Relaxed structures from a DFT study of the etch step (*O)3Si(NH2) + HF(g) + H2O(g) → (*O)2SiF(NH2) + *OH + H2O(g) (HF breaking the Si-O back bond, with H2O as the proton's relay) on α-cristobalite SiO2(101) with 4.9 single silanols per nm²

They can include metastable forms, forms that only their symmetry keeps from distorting, and reference structures, such as a clean host or a free molecule. Many lattices were held, and may come from another functional. Learned potentials proposed many of the starting structures, and made any amorphous part.

A slab (1 F, 20 H, 1 N, 64 O and 32 Si atoms), relaxed in r2SCAN+rVV10 with the first 40 atoms held:
118
Lattice="12.8567 0 0 -2.0524 12.6918 0 0 0 22.5" pbc="T T F"
H 7.08 2.814 6
H 3.353 5.987 6
H -0.375 9.16 6
H 8.755 12.333 6
H 1.73 0.184 6.474
H 10.859 3.357 6.474
H 7.132 6.53 6.474
H 3.405 9.703 6.474
O 5.86 1.102 7.332
O 2.133 4.275 7.332
O 11.262 7.448 7.332
O 7.535 10.621 7.332
Si 6.589 2.542 7.355
Si 2.862 5.715 7.355
Si -0.866 8.888 7.355
Si 8.264 12.061 7.355
Si 2.254 0.295 7.843
O 9.267 0.518 7.774
Si 11.383 3.467 7.843
O 5.539 3.691 7.774
Si 7.656 6.64 7.843
O 1.812 6.864 7.774
Si 3.929 9.813 7.843
O 10.941 10.037 7.774
O 0 2.816 7.898
O 9.129 5.989 7.898
O 5.402 9.162 7.898
O 1.675 12.335 7.898
Si 5.232 0.017 8.345
O 2.383 1.84 8.29
Si 1.505 3.19 8.345
O 11.512 5.013 8.29
Si 10.634 6.363 8.345
O 7.785 8.186 8.29
Si 6.907 9.536 8.345
O 4.058 11.358 8.29
O 7.806 2.577 8.414
O 4.078 5.75 8.414
O 0.351 8.923 8.414
O 9.481 12.096 8.414
Si 9.101 1.714 8.838
Si 5.381 4.891 8.847
O 10.403 2.673 8.87
O 6.681 5.851 8.864
Si 1.651 8.064 8.851
O 2.953 9.019 8.865
Si 10.782 11.239 8.851
O -0.776 12.198 8.864
O 5.267 0.682 9.808
O 1.543 3.855 9.815
O 10.663 7.015 9.82
O 6.868 10.2 9.827
O 8.904 1.068 10.314
O 5.234 4.279 10.334
O 1.463 7.461 10.339
O 10.597 10.665 10.351
O 0.106 2.207 11.233
O 1.754 11.733 11.227
Si 4.615 0.449 11.262
Si 0.893 3.623 11.267
O 9.203 5.432 11.304
Si 10.012 6.837 11.277
Si 6.257 10.123 11.331
O 5.419 8.72 11.411
O 3.606 1.688 11.563
O -0.131 4.829 11.605
O 9.023 8.059 11.607
O 5.403 11.42 11.735
Si 9.475 1.35 11.781
Si 5.706 4.567 11.856
Si 1.976 7.705 11.858
Si -1.724 10.889 11.866
O 10.929 0.732 12.05
O 9.569 2.934 12.062
O 5.851 6.159 12.094
O 3.442 7.076 12.098
O -0.266 10.252 12.085
O 7.171 3.946 12.179
O 2.113 9.277 12.172
O -1.584 12.462 12.211
Si 12.471 1.129 12.34
Si 8.733 4.29 12.338
Si 1.278 10.653 12.346
O 5.743 0.489 12.394
O 2.048 3.642 12.399
O 11.184 6.837 12.392
Si 4.977 7.494 12.375
O 7.496 10.056 12.379
Si 3.392 2.792 12.728
Si -0.353 5.966 12.738
Si 8.792 9.191 12.75
O 4.64 3.828 12.823
O 0.928 6.944 12.839
O 8.455 0.696 12.929
O 10.094 10.145 12.859
Si 4.891 12.318 13.105
H 8.575 1.281 13.804
O -0.22 1.781 13.823
H 4.59 9.984 13.759
O 1.524 11.26 13.828
O 9.051 4.734 13.887
O 5.159 7.939 13.93
N 4.414 10.939 14.038
H 9.986 4.938 14.073
H 2.478 11.164 14.069
H 0.669 1.722 14.2
O 3.076 2.071 14.153
O -0.754 5.257 14.156
H 6.069 8.048 14.24
O 8.43 8.5 14.182
H 3.555 1.256 14.348
H -0.289 4.448 14.397
F 6.813 0.52 14.549
H 9.094 7.951 14.606
H 8.82 3.091 14.774
O 8.78 2.135 14.974
H 4.483 11.024 15.043
H 7.916 1.958 15.371

A slab (1 F, 20 H, 1 N, 64 O and 32 Si atoms), relaxed in r2SCAN+rVV10 with the first 40 atoms held:
118
Lattice="12.8567 0 0 -2.0524 12.6918 0 0 0 22.5" pbc="T T F"
H 7.08 2.814 6
H 3.353 5.987 6
H -0.375 9.16 6
H 8.755 12.333 6
H 1.73 0.184 6.474
H 10.859 3.357 6.474
H 7.132 6.53 6.474
H 3.405 9.703 6.474
O 5.86 1.102 7.332
O 2.133 4.275 7.332
O 11.262 7.448 7.332
O 7.535 10.621 7.332
Si 6.589 2.542 7.355
Si 2.862 5.715 7.355
Si -0.866 8.888 7.355
Si 8.264 12.061 7.355
Si 2.254 0.295 7.843
O 9.267 0.518 7.774
Si 11.383 3.467 7.843
O 5.539 3.691 7.774
Si 7.656 6.64 7.843
O 1.812 6.864 7.774
Si 3.929 9.813 7.843
O 10.941 10.037 7.774
O 0 2.816 7.898
O 9.129 5.989 7.898
O 5.402 9.162 7.898
O 1.675 12.335 7.898
Si 5.232 0.017 8.345
O 2.383 1.84 8.29
Si 1.505 3.19 8.345
O 11.512 5.013 8.29
Si 10.634 6.363 8.345
O 7.785 8.186 8.29
Si 6.907 9.536 8.345
O 4.058 11.358 8.29
O 7.806 2.577 8.414
O 4.078 5.75 8.414
O 0.351 8.923 8.414
O 9.481 12.096 8.414
Si 9.111 1.718 8.839
Si 10.771 11.241 8.849
O 10.404 2.684 8.853
Si 5.376 4.888 8.85
O 6.677 5.848 8.865
Si 1.65 8.062 8.854
O 2.953 9.019 8.87
O -0.771 12.182 8.867
O 1.573 3.875 9.8
O 10.699 7.029 9.812
O 5.288 0.582 9.866
O 6.848 10.16 9.851
O 8.993 1.096 10.314
O 5.194 4.257 10.329
O 1.466 7.459 10.348
O 10.464 10.717 10.344
O 0.178 2.175 11.187
Si 0.929 3.604 11.244
O 9.021 5.599 11.226
Si 9.996 6.883 11.246
O 1.654 11.626 11.166
Si 4.566 0.308 11.284
O 5.46 8.51 11.342
Si 6.239 9.935 11.333
O 3.592 1.569 11.573
O -0.124 4.779 11.583
O 9.114 8.184 11.561
Si 9.504 1.562 11.774
O 9.734 3.174 11.824
O 5.261 11.134 11.808
Si 5.696 4.456 11.855
Si 1.898 7.676 11.893
O -0.442 10.167 11.947
Si 11 10.925 11.853
O 10.929 0.882 12.137
O 7.194 3.896 12.087
Si 8.728 4.368 12.227
O 5.755 6.027 12.198
O 3.379 7.115 12.197
O -1.616 12.476 12.231
O 1.932 9.249 12.256
Si 1.057 10.618 12.299
Si 12.491 1.182 12.353
O 2.106 3.626 12.356
O 11.127 6.741 12.395
Si 4.951 7.404 12.419
O 7.411 9.953 12.442
O 5.587 0.188 12.545
Si 3.382 2.691 12.719
Si -0.405 5.876 12.735
O 8.339 1.13 12.769
O 4.69 3.641 12.831
O 0.856 6.881 12.847
Si 8.777 9.189 12.781
O 9.978 10.258 12.912
Si 4.542 11.744 13.13
H 3.404 9.702 13.579
H 8.334 1.486 13.688
O -0.096 1.894 13.797
O 9.002 4.801 13.788
O 1.121 11.332 13.754
O 5.193 7.925 13.938
H 9.942 4.888 14.025
N 3.686 10.557 14.037
H 0.819 1.849 14.118
O 2.994 1.953 14.123
O -0.786 5.119 14.13
H 3.21 1.01 14.178
H 6.113 8.023 14.218
O 8.468 8.394 14.166
H 2.017 11.154 14.154
H -0.436 4.226 14.256
F 5.396 12.277 14.359
H 9.11 7.757 14.492
H 8.349 3.339 14.875
H 4.169 10.311 14.892
O 8.272 2.405 15.134
H 7.404 2.306 15.536

A slab (1 F, 20 H, 1 N, 64 O and 32 Si atoms), relaxed in r2SCAN+rVV10 with the first 40 atoms held:
118
Lattice="12.8567 0 0 -2.0524 12.6918 0 0 0 22.5" pbc="T T F"
H 7.08 2.814 6
H 3.353 5.987 6
H -0.375 9.16 6
H 8.755 12.333 6
H 1.73 0.184 6.474
H 10.859 3.357 6.474
H 7.132 6.53 6.474
H 3.405 9.703 6.474
O 5.86 1.102 7.332
O 2.133 4.275 7.332
O 11.262 7.448 7.332
O 7.535 10.621 7.332
Si 6.589 2.542 7.355
Si 2.862 5.715 7.355
Si -0.866 8.888 7.355
Si 8.264 12.061 7.355
Si 2.254 0.295 7.843
O 9.267 0.518 7.774
Si 11.383 3.467 7.843
O 5.539 3.691 7.774
Si 7.656 6.64 7.843
O 1.812 6.864 7.774
Si 3.929 9.813 7.843
O 10.941 10.037 7.774
O 0 2.816 7.898
O 9.129 5.989 7.898
O 5.402 9.162 7.898
O 1.675 12.335 7.898
Si 5.232 0.017 8.345
O 2.383 1.84 8.29
Si 1.505 3.19 8.345
O 11.512 5.013 8.29
Si 10.634 6.363 8.345
O 7.785 8.186 8.29
Si 6.907 9.536 8.345
O 4.058 11.358 8.29
O 7.806 2.577 8.414
O 4.078 5.75 8.414
O 0.351 8.923 8.414
O 9.481 12.096 8.414
Si 5.38 4.895 8.842
Si 9.102 1.719 8.854
O 10.409 2.671 8.867
O 6.682 5.85 8.867
Si 1.651 8.064 8.855
O 2.954 9.021 8.865
Si 10.781 11.238 8.858
O -0.773 12.195 8.866
O 5.238 0.676 9.815
O 1.54 3.798 9.84
O 10.664 6.99 9.829
O 6.919 10.191 9.821
O 5.192 4.306 10.333
O 1.471 7.476 10.35
O 8.87 1.163 10.353
O 10.599 10.676 10.363
O 5.499 8.505 11.23
Si 4.592 0.42 11.266
O 0.031 2.181 11.278
Si 0.863 3.57 11.283
O 9.235 5.322 11.277
Si 10.01 6.746 11.279
Si 6.269 9.929 11.271
O 1.79 11.68 11.254
O 3.553 1.609 11.621
O -0.119 4.811 11.595
O 8.985 7.95 11.6
O 5.231 11.111 11.642
Si 9.373 1.341 11.883
Si 5.691 4.528 11.852
Si 1.965 7.687 11.881
Si 11.075 10.877 11.903
O 10.835 0.689 12.051
O 7.142 3.857 12.106
O 3.442 7.074 12.112
O -0.3 10.285 12.135
O 5.839 6.088 12.223
O 2.072 9.254 12.243
O 9.513 2.897 12.31
O -1.698 12.439 12.309
O 5.793 0.493 12.351
Si 12.358 1.114 12.388
O 2.008 3.545 12.433
Si 8.683 4.285 12.392
O 11.176 6.773 12.4
Si 4.987 7.457 12.362
O 7.445 9.95 12.381
Si 1.253 10.639 12.389
Si 8.756 9.076 12.746
Si 3.376 2.754 12.756
O 4.628 3.773 12.805
Si -0.35 5.918 12.758
O 0.928 6.902 12.843
O 10.034 10.061 12.84
Si 5.006 12.248 12.774
O 8.325 0.575 12.853
O 8.893 5.02 13.826
O 5.207 8.115 13.833
O 12.569 1.716 13.878
H 6.349 2.031 13.898
O 1.488 11.299 13.852
H -0.41 2.659 14.041
H 2.425 11.338 14.127
O -0.59 5.145 14.171
H 6.117 8.108 14.165
O 8.397 8.344 14.157
N 4.588 11.481 14.237
O 3.382 2.098 14.251
H 8.765 7.463 14.296
H 2.815 1.333 14.41
H 4.903 10.527 14.375
H 11.358 5.175 14.492
H 8.364 4.657 14.576
O 6.159 2.042 14.848
H 5.182 2.087 14.875
H 4.672 12.014 15.094
H 6.84 3.22 15.388
F 7.356 4.01 15.692

A slab (1 F, 20 H, 1 N, 64 O and 32 Si atoms), relaxed in r2SCAN+rVV10 with the first 40 atoms held:
118
Lattice="12.8567 0 0 -2.0524 12.6918 0 0 0 22.5" pbc="T T F"
H 7.08 2.814 6
H 3.353 5.987 6
H -0.375 9.16 6
H 8.755 12.333 6
H 1.73 0.184 6.474
H 10.859 3.357 6.474
H 7.132 6.53 6.474
H 3.405 9.703 6.474
O 5.86 1.102 7.332
O 2.133 4.275 7.332
O 11.262 7.448 7.332
O 7.535 10.621 7.332
Si 6.589 2.542 7.355
Si 2.862 5.715 7.355
Si -0.866 8.888 7.355
Si 8.264 12.061 7.355
Si 2.254 0.295 7.843
O 9.267 0.518 7.774
Si 11.383 3.467 7.843
O 5.539 3.691 7.774
Si 7.656 6.64 7.843
O 1.812 6.864 7.774
Si 3.929 9.813 7.843
O 10.941 10.037 7.774
O 0 2.816 7.898
O 9.129 5.989 7.898
O 5.402 9.162 7.898
O 1.675 12.335 7.898
Si 5.232 0.017 8.345
O 2.383 1.84 8.29
Si 1.505 3.19 8.345
O 11.512 5.013 8.29
Si 10.634 6.363 8.345
O 7.785 8.186 8.29
Si 6.907 9.536 8.345
O 4.058 11.358 8.29
O 7.806 2.577 8.414
O 4.078 5.75 8.414
O 0.351 8.923 8.414
O 9.481 12.096 8.414
Si 5.38 4.895 8.842
Si 9.102 1.719 8.854
O 10.409 2.672 8.867
O 6.682 5.849 8.866
Si 1.651 8.064 8.855
O 2.953 9.021 8.865
Si 10.781 11.238 8.858
O -0.773 12.195 8.866
O 5.236 0.677 9.815
O 1.541 3.801 9.839
O 10.663 6.99 9.829
O 6.919 10.192 9.821
O 5.193 4.305 10.333
O 1.471 7.473 10.348
O 8.873 1.164 10.354
O 10.6 10.676 10.363
O 5.501 8.506 11.231
Si 4.594 0.423 11.269
O 0.034 2.183 11.276
Si 0.864 3.573 11.282
O 9.235 5.325 11.281
Si 10.011 6.749 11.28
Si 6.27 9.93 11.271
O 1.793 11.682 11.26
O 3.555 1.611 11.628
O -0.12 4.812 11.595
O 8.987 7.953 11.6
O 5.232 11.113 11.642
Si 9.377 1.342 11.883
Si 5.694 4.528 11.851
Si 1.967 7.686 11.879
Si 11.079 10.878 11.902
O 10.84 0.693 12.054
O 7.144 3.857 12.105
O 3.443 7.071 12.109
O -0.297 10.285 12.134
O 5.841 6.089 12.221
O 2.075 9.252 12.238
O 9.515 2.899 12.309
O -1.693 12.44 12.306
O 5.798 0.498 12.35
Si 12.365 1.116 12.387
O 2.01 3.552 12.43
Si 8.685 4.285 12.394
O 11.177 6.776 12.401
Si 4.988 7.456 12.361
O 7.446 9.953 12.381
Si 1.256 10.636 12.391
Si 8.758 9.08 12.746
Si 3.376 2.759 12.759
O 4.632 3.773 12.807
Si -0.349 5.92 12.758
O 0.93 6.902 12.843
O 10.037 10.065 12.84
Si 5.009 12.251 12.774
O 8.33 0.574 12.854
O 8.894 5.017 13.83
O 5.205 8.112 13.833
O -0.273 1.716 13.877
H 6.331 2.025 13.898
O 1.49 11.287 13.857
H -0.412 2.656 14.043
H 2.428 11.331 14.13
O -0.589 5.146 14.171
H 6.115 8.107 14.165
O 8.398 8.35 14.157
N 4.587 11.486 14.237
O 3.375 2.112 14.257
H 8.773 7.473 14.303
H 2.776 1.377 14.431
H 4.907 10.534 14.38
H 11.36 5.181 14.495
H 8.376 4.643 14.581
O 6.156 2.033 14.851
H 5.18 2.088 14.892
H 4.663 12.023 15.092
H 6.861 3.192 15.397
F 7.395 3.969 15.707

A slab (1 F, 20 H, 1 N, 64 O and 32 Si atoms), relaxed in r2SCAN+rVV10 with the first 40 atoms held:
118
Lattice="12.8567 0 0 -2.0524 12.6918 0 0 0 22.5" pbc="T T F"
H 7.08 2.814 6
H 3.353 5.987 6
H -0.375 9.16 6
H 8.755 12.333 6
H 1.73 0.184 6.474
H 10.859 3.357 6.474
H 7.132 6.53 6.474
H 3.405 9.703 6.474
O 5.86 1.102 7.332
O 2.133 4.275 7.332
O 11.262 7.448 7.332
O 7.535 10.621 7.332
Si 6.589 2.542 7.355
Si 2.862 5.715 7.355
Si -0.866 8.888 7.355
Si 8.264 12.061 7.355
Si 2.254 0.295 7.843
O 9.267 0.518 7.774
Si 11.383 3.467 7.843
O 5.539 3.691 7.774
Si 7.656 6.64 7.843
O 1.812 6.864 7.774
Si 3.929 9.813 7.843
O 10.941 10.037 7.774
O 0 2.816 7.898
O 9.129 5.989 7.898
O 5.402 9.162 7.898
O 1.675 12.335 7.898
Si 5.232 0.017 8.345
O 2.383 1.84 8.29
Si 1.505 3.19 8.345
O 11.512 5.013 8.29
Si 10.634 6.363 8.345
O 7.785 8.186 8.29
Si 6.907 9.536 8.345
O 4.058 11.358 8.29
O 7.806 2.577 8.414
O 4.078 5.75 8.414
O 0.351 8.923 8.414
O 9.481 12.096 8.414
Si 9.105 1.717 8.848
Si 5.379 4.893 8.847
O 10.405 2.677 8.867
O 6.682 5.849 8.866
Si 1.652 8.063 8.853
O 2.953 9.021 8.865
Si 10.782 11.239 8.851
O -0.774 12.196 8.865
O 5.226 0.684 9.811
O 1.529 3.837 9.822
O 10.648 7.001 9.828
O 6.915 10.191 9.822
O 8.922 1.111 10.339
O 5.198 4.304 10.339
O 1.474 7.457 10.34
O 10.604 10.658 10.349
O 0.04 2.217 11.248
Si 4.592 0.489 11.282
Si 0.855 3.618 11.267
O 9.195 5.413 11.327
Si 10.001 6.818 11.289
O 5.467 8.572 11.277
Si 6.264 9.979 11.281
O 1.785 11.749 11.312
O 3.577 1.698 11.622
O -0.15 4.845 11.585
O 9.006 8.043 11.616
O 5.274 11.202 11.643
Si 9.423 1.356 11.856
Si 5.681 4.552 11.863
Si 1.97 7.703 11.865
Si -1.74 10.9 11.869
O 10.883 0.738 12.131
O 7.142 3.906 12.126
O 3.437 7.079 12.123
O -0.279 10.275 12.112
O 9.545 2.935 12.174
O 5.843 6.125 12.184
O 2.1 9.277 12.17
O -1.621 12.474 12.202
O 5.81 0.573 12.343
Si 12.431 1.137 12.368
O 1.999 3.63 12.407
Si 8.685 4.287 12.366
O 11.171 6.835 12.407
Si 4.978 7.478 12.376
O 7.443 10.004 12.391
Si 1.27 10.647 12.393
Si -0.364 5.96 12.743
Si 3.351 2.817 12.783
O 4.618 3.829 12.836
O 0.915 6.944 12.836
Si 8.777 9.176 12.756
O 10.057 10.156 12.844
Si 5.006 12.332 12.772
O 8.358 0.649 12.866
O -0.205 1.778 13.848
O 8.868 4.787 13.917
O 5.198 8.082 13.869
O 1.476 11.2 13.897
H 0.683 1.687 14.221
O 3.059 2.168 14.231
H 9.788 4.883 14.209
O -0.734 5.238 14.157
H 6.107 8.074 14.2
O 8.425 8.502 14.197
H 2.407 11.301 14.162
N 4.581 11.585 14.236
H 8.063 1.838 14.396
H -0.259 4.431 14.385
H 5.028 10.718 14.505
H 9.083 7.944 14.618
H 3.827 1.843 14.734
H 7.888 3.293 14.896
H 4.376 12.169 15.038
O 7.668 2.371 15.108
H 6.277 1.914 15.291
F 5.427 1.425 15.416

A slab (1 F, 20 H, 1 N, 64 O and 32 Si atoms), relaxed in r2SCAN+rVV10 with the first 40 atoms held:
118
Lattice="12.8567 0 0 -2.0524 12.6918 0 0 0 22.5" pbc="T T F"
H 7.08 2.814 6
H 3.353 5.987 6
H -0.375 9.16 6
H 8.755 12.333 6
H 1.73 0.184 6.474
H 10.859 3.357 6.474
H 7.132 6.53 6.474
H 3.405 9.703 6.474
O 5.86 1.102 7.332
O 2.133 4.275 7.332
O 11.262 7.448 7.332
O 7.535 10.621 7.332
Si 6.589 2.542 7.355
Si 2.862 5.715 7.355
Si -0.866 8.888 7.355
Si 8.264 12.061 7.355
Si 2.254 0.295 7.843
O 9.267 0.518 7.774
Si 11.383 3.467 7.843
O 5.539 3.691 7.774
Si 7.656 6.64 7.843
O 1.812 6.864 7.774
Si 3.929 9.813 7.843
O 10.941 10.037 7.774
O 0 2.816 7.898
O 9.129 5.989 7.898
O 5.402 9.162 7.898
O 1.675 12.335 7.898
Si 5.232 0.017 8.345
O 2.383 1.84 8.29
Si 1.505 3.19 8.345
O 11.512 5.013 8.29
Si 10.634 6.363 8.345
O 7.785 8.186 8.29
Si 6.907 9.536 8.345
O 4.058 11.358 8.29
O 7.806 2.577 8.414
O 4.078 5.75 8.414
O 0.351 8.923 8.414
O 9.481 12.096 8.414
Si 9.105 1.717 8.848
Si 5.378 4.893 8.847
O 10.404 2.678 8.867
O 6.682 5.848 8.865
Si 1.652 8.063 8.852
O 2.953 9.022 8.864
Si 10.782 11.238 8.851
O -0.774 12.196 8.865
O 5.228 0.686 9.811
O 1.527 3.837 9.823
O 10.648 7 9.829
O 6.916 10.191 9.822
O 8.924 1.11 10.339
O 5.195 4.302 10.338
O 1.476 7.457 10.339
O 10.604 10.654 10.347
Si 4.594 0.488 11.281
O 0.043 2.219 11.253
Si 0.858 3.619 11.27
O 9.2 5.411 11.332
Si 10.005 6.817 11.292
O 5.475 8.568 11.279
Si 6.269 9.977 11.283
O 1.788 11.749 11.308
O 3.579 1.695 11.624
O -0.145 4.847 11.592
O 9.01 8.042 11.619
O 5.277 11.197 11.647
Si 9.427 1.354 11.855
Si 5.684 4.547 11.86
Si 1.977 7.704 11.863
Si -1.734 10.897 11.865
O 10.886 0.734 12.131
O 7.146 3.897 12.112
O 3.443 7.077 12.12
O -0.273 10.27 12.104
O 9.55 2.933 12.174
O 5.849 6.119 12.184
O 2.11 9.278 12.167
O -1.615 12.472 12.194
O 5.812 0.57 12.342
Si 12.436 1.132 12.369
O 2.005 3.631 12.408
Si 8.686 4.282 12.364
O 11.176 6.837 12.408
Si 4.985 7.472 12.376
O 7.449 10.004 12.39
Si 1.274 10.645 12.389
Si -0.357 5.966 12.747
Si 3.355 2.815 12.785
O 4.625 3.824 12.837
O 0.922 6.949 12.837
Si 8.784 9.177 12.757
O 10.066 10.154 12.845
Si 5.009 12.33 12.773
O 8.361 0.647 12.865
O -0.201 1.763 13.853
O 8.851 4.776 13.919
O 5.204 8.073 13.87
O 1.476 11.197 13.893
H 0.687 1.676 14.225
O 3.062 2.166 14.232
H 9.766 4.881 14.221
O -0.723 5.254 14.167
H 6.111 8.056 14.205
O 8.435 8.507 14.2
H 2.407 11.292 14.162
N 4.583 11.588 14.238
H 8.053 1.832 14.389
H -0.223 4.469 14.415
H 5.037 10.729 14.518
H 9.116 7.998 14.648
H 3.83 1.84 14.735
H 7.871 3.284 14.892
H 4.363 12.176 15.035
O 7.659 2.36 15.104
H 6.275 1.905 15.293
F 5.423 1.416 15.42

A slab (1 F, 18 H, 1 N, 63 O and 32 Si atoms), relaxed in r2SCAN+rVV10 with the first 40 atoms held:
115
Lattice="12.8567 0 0 -2.0524 12.6918 0 0 0 22.5" pbc="T T F"
H 7.08 2.814 6
H 3.353 5.987 6
H -0.375 9.16 6
H 8.755 12.333 6
H 1.73 0.184 6.474
H 10.859 3.357 6.474
H 7.132 6.53 6.474
H 3.405 9.703 6.474
O 5.86 1.102 7.332
O 2.133 4.275 7.332
O 11.262 7.448 7.332
O 7.535 10.621 7.332
Si 6.589 2.542 7.355
Si 2.862 5.715 7.355
Si -0.866 8.888 7.355
Si 8.264 12.061 7.355
Si 2.254 0.295 7.843
O 9.267 0.518 7.774
Si 11.383 3.467 7.843
O 5.539 3.691 7.774
Si 7.656 6.64 7.843
O 1.812 6.864 7.774
Si 3.929 9.813 7.843
O 10.941 10.037 7.774
O 0 2.816 7.898
O 9.129 5.989 7.898
O 5.402 9.162 7.898
O 1.675 12.335 7.898
Si 5.232 0.017 8.345
O 2.383 1.84 8.29
Si 1.505 3.19 8.345
O 11.512 5.013 8.29
Si 10.634 6.363 8.345
O 7.785 8.186 8.29
Si 6.907 9.536 8.345
O 4.058 11.358 8.29
O 7.806 2.577 8.414
O 4.078 5.75 8.414
O 0.351 8.923 8.414
O 9.481 12.096 8.414
Si 5.381 4.893 8.849
Si 9.103 1.717 8.855
O 10.408 2.672 8.864
O 6.683 5.846 8.864
Si 1.652 8.068 8.856
O 2.956 9.018 8.866
Si 10.778 11.24 8.851
O -0.771 12.19 8.868
O 5.256 0.655 9.827
O 1.531 3.81 9.836
O 10.671 7.019 9.817
O 6.916 10.173 9.822
O 5.198 4.303 10.343
O 8.902 1.153 10.358
O 1.452 7.52 10.365
O 10.558 10.687 10.354
O 0.014 2.158 11.228
O 9.133 5.428 11.22
O 5.654 8.332 11.215
Si 4.568 0.444 11.26
Si 0.831 3.557 11.262
Si 9.984 6.806 11.255
Si 6.237 9.855 11.251
O 1.816 11.682 11.325
O 3.432 1.588 11.493
O 5.058 10.908 11.54
O -0.168 4.781 11.584
O 9.002 8.037 11.585
Si 9.388 1.438 11.872
Si 5.679 4.461 11.88
Si 1.942 7.695 11.903
Si 11.053 10.888 11.881
O 9.613 3.018 12.142
O 7.162 3.857 12.112
O 3.429 7.099 12.087
O -0.325 10.275 12.061
O 10.815 0.737 12.157
Si 8.693 4.333 12.334
O 5.763 5.992 12.35
O -1.685 12.453 12.29
O 5.653 0.705 12.421
Si 12.362 1.124 12.375
O 1.968 3.528 12.425
O 11.149 6.778 12.382
Si 4.988 7.409 12.371
O 2.016 9.244 12.36
O 7.403 9.989 12.381
Si 1.212 10.635 12.41
H 4.856 11.014 12.504
Si 3.322 2.681 12.684
Si -0.393 5.902 12.734
Si 8.726 9.139 12.741
O 4.614 3.64 12.786
O 0.9 6.868 12.833
O 8.305 0.839 12.908
O 10.007 10.127 12.855
Si 6.835 0.584 13.495
O -0.285 1.833 13.835
O 8.908 4.977 13.816
O 5.15 8.121 13.822
O 1.41 11.266 13.902
H 1.099 12.171 14.037
O 3.138 1.881 14.108
H 9.818 4.952 14.145
O -0.757 5.166 14.144
H 6.058 8.217 14.141
H 0.586 1.723 14.234
O 8.375 8.402 14.153
N 4.708 11.708 14.151
H -0.426 4.268 14.264
H 8.754 7.53 14.312
H 3.817 11.366 14.495
F 6.535 1.715 14.573
H 5.474 11.349 14.703
H 3.82 2.057 14.764

A slab (1 F, 18 H, 1 N, 63 O and 32 Si atoms), relaxed in r2SCAN+rVV10 with the first 40 atoms held:
115
Lattice="12.8567 0 0 -2.0524 12.6918 0 0 0 22.5" pbc="T T F"
H 7.08 2.814 6
H 3.353 5.987 6
H -0.375 9.16 6
H 8.755 12.333 6
H 1.73 0.184 6.474
H 10.859 3.357 6.474
H 7.132 6.53 6.474
H 3.405 9.703 6.474
O 5.86 1.102 7.332
O 2.133 4.275 7.332
O 11.262 7.448 7.332
O 7.535 10.621 7.332
Si 6.589 2.542 7.355
Si 2.862 5.715 7.355
Si -0.866 8.888 7.355
Si 8.264 12.061 7.355
Si 2.254 0.295 7.843
O 9.267 0.518 7.774
Si 11.383 3.467 7.843
O 5.539 3.691 7.774
Si 7.656 6.64 7.843
O 1.812 6.864 7.774
Si 3.929 9.813 7.843
O 10.941 10.037 7.774
O 0 2.816 7.898
O 9.129 5.989 7.898
O 5.402 9.162 7.898
O 1.675 12.335 7.898
Si 5.232 0.017 8.345
O 2.383 1.84 8.29
Si 1.505 3.19 8.345
O 11.512 5.013 8.29
Si 10.634 6.363 8.345
O 7.785 8.186 8.29
Si 6.907 9.536 8.345
O 4.058 11.358 8.29
O 7.806 2.577 8.414
O 4.078 5.75 8.414
O 0.351 8.923 8.414
O 9.481 12.096 8.414
Si 10.778 11.239 8.849
Si 9.106 1.719 8.854
O 10.408 2.675 8.862
Si 5.379 4.892 8.854
O 6.682 5.844 8.864
Si 1.651 8.067 8.853
O 2.954 9.02 8.867
O -0.77 12.189 8.868
O 5.254 0.642 9.836
O 1.526 3.843 9.817
O 10.668 7.018 9.818
O 6.909 10.167 9.825
O 5.189 4.305 10.349
O 10.565 10.674 10.348
O 8.929 1.158 10.36
O 1.443 7.511 10.358
O 0.044 2.185 11.221
Si 0.827 3.604 11.244
O 9.094 5.453 11.216
Si 9.964 6.819 11.248
O 5.639 8.333 11.226
Si 4.575 0.477 11.279
Si 6.223 9.857 11.253
O 1.83 11.712 11.395
O 3.44 1.621 11.489
O 5.044 10.911 11.536
O -0.199 4.81 11.554
O 8.995 8.065 11.564
Si 9.41 1.465 11.873
Si 5.652 4.454 11.896
Si 1.925 7.688 11.894
Si 11.04 10.901 11.877
O 9.601 3.05 12.135
O 7.142 3.86 12.121
O 3.409 7.097 12.091
O -0.341 10.274 12.092
O 10.843 0.794 12.189
Si 8.667 4.354 12.333
O 1.997 9.242 12.341
O -1.684 12.466 12.252
O 5.655 0.747 12.446
Si 12.401 1.157 12.379
O 1.978 3.635 12.385
O 5.739 5.989 12.36
O 11.118 6.788 12.388
Si 4.969 7.407 12.378
O 7.386 9.994 12.389
Si 1.198 10.637 12.414
H 4.855 11.037 12.501
Si 3.273 2.71 12.684
Si -0.42 5.91 12.723
Si 8.716 9.149 12.736
O 4.593 3.631 12.803
O 0.871 6.883 12.829
O 8.326 0.843 12.891
O 9.989 10.15 12.854
Si 6.861 0.62 13.499
O -0.185 1.849 13.833
O 8.888 5.007 13.811
O 5.119 8.122 13.83
O 1.376 11.333 13.894
H 0.742 1.83 14.121
O 2.89 1.953 14.081
H 9.797 4.961 14.145
O -0.773 5.164 14.129
O 8.39 8.393 14.143
N 4.731 11.735 14.143
H 6.025 8.219 14.154
H 3.321 1.108 14.26
H -0.418 4.275 14.261
H 8.726 7.496 14.259
H 3.848 11.41 14.517
F 6.611 1.745 14.586
H 0.972 10.865 14.632
H 5.506 11.376 14.684
